Relaxed structures: I-42d CuBSe2(110) on R-3m Bi2Te2Se(0001)

3 cells of CuBSe2(110) on 7 of Bi2Te2Se(0001), with [1-10] along [10-10]; the film is strained by +4.2% and +0.0% in the plane and −1.5% along its normal. The learned potential PET-MAD placed the film on the substrate, for up to three pairs of terminations. DFT then relaxed up to 6 Å on each side of the interface, with the rest of the substrate held and the rest of the film rigid, and the same atoms of each slab alone.

The interface (30 B, 42 Bi, 30 Cu, 81 Se and 42 Te atoms), relaxed in r2SCAN+rVV10:
225
Lattice="0 7.4588 0 -15.0721 -3.7294 0 0 0 61.44" pbc="T T F"
Te -15.064 -3.725 6.741
Te -12.911 0.005 6.741
Te -8.604 0.005 6.741
Te -4.298 0.005 6.741
Te -10.757 3.734 6.741
Te -6.451 3.734 6.741
Te -2.145 3.734 6.741
Bi -12.913 -2.481 8.495
Bi -15.066 1.248 8.495
Bi -10.76 1.248 8.495
Bi -6.453 1.248 8.495
Bi -2.147 1.248 8.495
Bi -8.606 4.977 8.495
Bi -4.3 4.977 8.495
Se -15.068 -1.24 10.347
Se -10.761 -1.24 10.347
Se -6.455 -1.24 10.347
Se -12.914 2.49 10.347
Se -8.608 2.49 10.347
Se -4.302 2.49 10.347
Se -2.148 6.219 10.347
Bi -12.919 0 12.183
Bi -8.613 0 12.183
Bi -4.306 0 12.183
Bi 0 0 12.183
Bi -10.766 3.729 12.183
Bi -6.46 3.729 12.183
Bi -2.153 3.729 12.183
Te -12.919 -2.486 13.942
Te -10.766 1.243 13.942
Te -6.46 1.243 13.942
Te -2.153 1.243 13.942
Te -8.613 4.972 13.942
Te -4.306 4.972 13.942
Te 0 4.973 13.942
Te -10.766 -1.243 17.046
Te -6.46 -1.243 17.046
Te -12.919 2.486 17.046
Te -8.613 2.486 17.046
Te -4.306 2.486 17.046
Te 0 2.486 17.046
Te -2.153 6.216 17.046
Bi -12.919 0 18.805
Bi -8.613 0 18.805
Bi -4.306 0 18.805
Bi 0 0 18.805
Bi -10.766 3.729 18.805
Bi -6.46 3.729 18.805
Bi -2.153 3.729 18.805
Se -12.919 -2.486 20.651
Se -10.766 1.243 20.651
Se -6.46 1.243 20.651
Se -2.153 1.243 20.651
Se -8.613 4.972 20.651
Se -4.306 4.972 20.651
Se 0 4.973 20.651
Bi -10.766 -1.243 22.498
Bi -6.46 -1.243 22.498
Bi -12.919 2.486 22.498
Bi -8.613 2.486 22.498
Bi -4.306 2.486 22.498
Bi 0 2.486 22.498
Bi -2.153 6.216 22.498
Te -12.919 0 24.257
Te -8.613 0 24.257
Te -4.306 0 24.257
Te 0 0 24.257
Te -10.766 3.729 24.257
Te -6.46 3.729 24.257
Te -2.153 3.729 24.257
Te -12.919 -2.486 27.361
Te -10.766 1.243 27.361
Te -6.46 1.243 27.361
Te -2.153 1.243 27.361
Te -8.613 4.972 27.361
Te -4.306 4.972 27.361
Te 0 4.972 27.361
Bi -10.766 -1.243 29.12
Bi -6.46 -1.243 29.12
Bi -12.919 2.486 29.12
Bi -8.613 2.486 29.12
Bi -4.306 2.486 29.12
Bi 0 2.486 29.12
Bi -2.153 6.216 29.12
Se -12.913 0.011 30.942
Se -6.471 3.746 30.932
Se -8.624 -0.01 30.964
Se -4.294 0.004 30.976
Se -0.01 0.018 30.973
Se -10.76 3.707 30.98
Se -2.156 3.698 30.951
Bi -12.921 -2.487 32.797
Bi -10.773 1.224 32.827
Bi -6.457 1.262 32.784
Bi -4.315 4.945 32.774
Bi -8.619 4.954 32.811
Bi 0 4.951 32.754
Bi -2.166 1.238 32.859
Te -6.429 -1.204 34.479
Te -12.966 2.504 34.499
Te -2.157 6.147 34.517
Te -10.742 -1.296 34.598
Te -15.042 -1.229 34.575
Te -8.628 2.457 34.574
Te -4.349 2.481 34.602
Se -7.017 4.395 37.349
Se -12.04 0.718 37.389
Se -1.994 0.77 37.371
Se -7.235 0.216 37.895
Se -12.241 3.99 37.911
Se -2.187 4.012 37.905
Cu -11.164 -1.346 38.027
Cu -6.168 2.345 38.064
Cu -1.195 6.175 38.11
B -11.259 2.206 38.33
B -1.193 2.242 38.322
B -6.272 5.88 38.339
Se -14.566 -1.401 39.403
Cu -3.142 0.605 39.441
Se -9.546 2.315 39.396
Cu -8.124 4.378 39.432
Se -4.546 6.021 39.39
Cu -13.178 0.653 39.458
B -13.407 -3.158 39.599
B -8.387 0.56 39.589
B -3.367 4.285 39.592
Se -9.579 -1.169 39.764
Se -4.552 2.549 39.765
Se -14.606 2.574 39.767
Se -7.091 0.712 41.266
Se -12.114 4.445 41.272
Se -2.069 4.442 41.269
B -10.841 -1.343 41.424
Cu -5.838 -1.302 41.407
Cu -10.856 2.431 41.401
B -5.817 2.383 41.424
Cu -0.816 2.427 41.404
B -0.795 6.117 41.428
Se -12.075 0.369 41.574
Se -2.036 0.365 41.567
Se -7.054 4.094 41.572
Se -9.583 -1.495 43.094
Se -14.607 2.234 43.094
Se -4.559 2.234 43.094
Cu -13.364 -3.194 43.255
B -13.354 0.539 43.255
Cu -8.34 0.535 43.255
B -3.306 0.539 43.255
B -8.33 4.268 43.255
Cu -3.316 4.265 43.255
Se -14.603 -1.157 43.416
Se -9.579 2.572 43.416
Se -4.555 6.301 43.416
Se -12.091 0.707 44.93
Se -2.043 0.707 44.93
Se -7.067 4.437 44.93
Cu -10.851 -1.327 45.094
B -5.818 -1.327 45.091
B -10.842 2.402 45.091
Cu -5.827 2.403 45.094
B -0.794 2.402 45.091
Cu -0.803 6.132 45.094
Se -7.069 0.37 45.252
Se -12.093 4.099 45.252
Se -2.045 4.099 45.252
Se -14.607 -1.495 46.768
Se -9.583 2.234 46.768
Se -4.559 5.964 46.768
B -13.354 -3.19 46.929
Cu -13.364 0.535 46.929
B -8.33 0.539 46.929
Cu -3.316 0.535 46.929
Cu -8.34 4.265 46.929
B -3.306 4.268 46.929
Se -9.579 -1.157 47.09
Se -14.603 2.572 47.09
Se -4.555 2.572 47.09
Se -7.067 0.707 48.604
Se -12.091 4.437 48.604
Se -2.043 4.437 48.604
B -10.842 -1.327 48.765
Cu -5.827 -1.327 48.768
Cu -10.851 2.403 48.768
B -5.818 2.402 48.765
Cu -0.803 2.403 48.768
B -0.794 6.131 48.765
Se -12.093 0.37 48.926
Se -2.045 0.37 48.926
Se -7.069 4.099 48.926
Se -9.562 -1.488 50.453
Se -14.586 2.241 50.453
Se -4.538 2.241 50.453
Cu -13.369 -3.158 50.605
B -13.349 0.529 50.592
B -3.301 0.529 50.592
Cu -8.345 0.572 50.605
B -8.325 4.258 50.592
Cu -3.321 4.301 50.605
Se -14.634 -1.139 50.752
Se -9.61 2.59 50.752
Se -4.586 6.32 50.752
Se -12.078 0.69 52.25
Se -2.03 0.69 52.25
Se -7.054 4.42 52.25
B -5.884 -1.294 52.436
B -10.908 2.436 52.436
B -0.86 2.436 52.436
Cu -10.617 -1.244 52.602
Se -7.064 0.465 52.631
Cu -5.593 2.485 52.602
Se -12.088 4.194 52.631
Se -2.039 4.194 52.631
Cu -0.569 6.215 52.602
B -13.755 -3.338 53.774
B -8.731 0.391 53.774
Cu -13.775 0.614 53.839
Cu -3.727 0.614 53.839
B -3.707 4.12 53.774
Cu -8.751 4.344 53.839
Se -14.757 -1.556 54.12
Se -9.733 2.173 54.12
Se -4.709 5.902 54.12
Se -9.504 -1.096 54.722
Se -14.528 2.633 54.722
Se -4.48 2.633 54.722

The strained slab of I-42d CuBSe2(110) alone (30 B, 30 Cu and 60 Se atoms), relaxed in r2SCAN+rVV10:
120
Lattice="0 7.4588 0 -15.0721 -3.7294 0 0 0 30.72" pbc="T T F"
Se -12.026 0.757 6.631
Se -1.978 0.757 6.63
Se -7.002 4.486 6.63
Se -7.229 0.286 7.256
Se -12.252 4.016 7.256
Se -2.205 4.015 7.257
Cu -11.269 -1.262 7.507
Cu -6.245 2.467 7.507
Cu -1.221 6.197 7.508
B -6.248 -1.512 7.647
B -11.272 2.217 7.647
B -1.224 2.217 7.647
Se -14.595 -1.408 8.748
Cu -13.131 0.635 8.736
Cu -3.083 0.635 8.736
Se -9.571 2.322 8.748
Cu -8.107 4.364 8.736
Se -4.547 6.051 8.748
B -13.42 -3.157 8.944
B -8.396 0.573 8.943
B -3.373 4.302 8.944
Se -9.573 -1.17 9.118
Se -14.597 2.559 9.119
Se -4.549 2.559 9.118
Se -7.099 0.716 10.622
Se -12.123 4.445 10.622
Se -2.075 4.445 10.622
B -10.841 -1.347 10.776
Cu -5.85 -1.302 10.762
Cu -10.874 2.428 10.762
B -5.817 2.383 10.776
Cu -0.826 2.427 10.762
B -0.793 6.112 10.776
Se -12.087 0.362 10.911
Se -2.039 0.362 10.911
Se -7.063 4.091 10.911
Se -9.589 -1.5 12.444
Se -14.613 2.229 12.444
Se -4.565 2.229 12.444
Cu -13.37 -3.199 12.605
B -13.36 0.534 12.605
Cu -8.345 0.53 12.605
B -3.312 0.534 12.605
B -8.336 4.263 12.605
Cu -3.321 4.26 12.605
Se -14.609 -1.162 12.767
Se -9.585 2.567 12.767
Se -4.561 6.296 12.767
Se -12.097 0.702 14.28
Se -2.049 0.702 14.28
Se -7.073 4.432 14.28
Cu -10.857 -1.332 14.445
B -5.824 -1.332 14.442
B -10.848 2.397 14.442
Cu -5.832 2.398 14.445
B -0.8 2.397 14.442
Cu -0.808 6.127 14.445
Se -7.075 0.365 14.603
Se -12.099 4.094 14.603
Se -2.051 4.094 14.603
Se -14.613 -1.5 16.119
Se -9.589 2.229 16.119
Se -4.565 5.959 16.119
B -13.36 -3.196 16.279
Cu -13.37 0.53 16.279
B -8.336 0.534 16.279
Cu -3.321 0.53 16.279
Cu -8.345 4.26 16.279
B -3.312 4.263 16.279
Se -9.585 -1.163 16.441
Se -14.609 2.567 16.441
Se -4.561 2.567 16.441
Se -7.073 0.702 17.954
Se -12.097 4.432 17.954
Se -2.049 4.432 17.954
B -10.848 -1.332 18.116
Cu -5.832 -1.332 18.119
Cu -10.857 2.398 18.119
B -5.824 2.397 18.116
Cu -0.808 2.398 18.119
B -0.8 6.126 18.116
Se -12.099 0.365 18.277
Se -2.051 0.365 18.277
Se -7.075 4.094 18.277
Se -9.568 -1.493 19.804
Se -14.592 2.236 19.804
Se -4.544 2.236 19.804
B -13.355 0.524 19.943
B -3.307 0.524 19.943
B -8.331 4.253 19.943
Cu -13.375 -3.163 19.956
Cu -8.351 0.567 19.956
Cu -3.327 4.296 19.956
Se -14.64 -1.144 20.103
Se -9.616 2.585 20.103
Se -4.592 6.315 20.103
Se -12.084 0.685 21.6
Se -2.035 0.685 21.6
Se -7.06 4.415 21.6
B -5.89 -1.299 21.786
B -10.914 2.431 21.786
B -0.866 2.43 21.786
Cu -10.623 -1.249 21.952
Se -7.069 0.46 21.982
Cu -5.599 2.48 21.952
Se -12.093 4.189 21.982
Se -2.045 4.189 21.982
Cu -0.575 6.21 21.952
B -13.761 -3.344 23.124
B -8.737 0.386 23.124
B -3.713 4.115 23.124
Cu -13.781 0.609 23.19
Cu -3.733 0.609 23.19
Cu -8.757 4.338 23.19
Se -14.763 -1.562 23.471
Se -9.739 2.168 23.471
Se -4.715 5.897 23.471
Se -9.51 -1.101 24.073
Se -14.534 2.628 24.073
Se -4.486 2.628 24.073
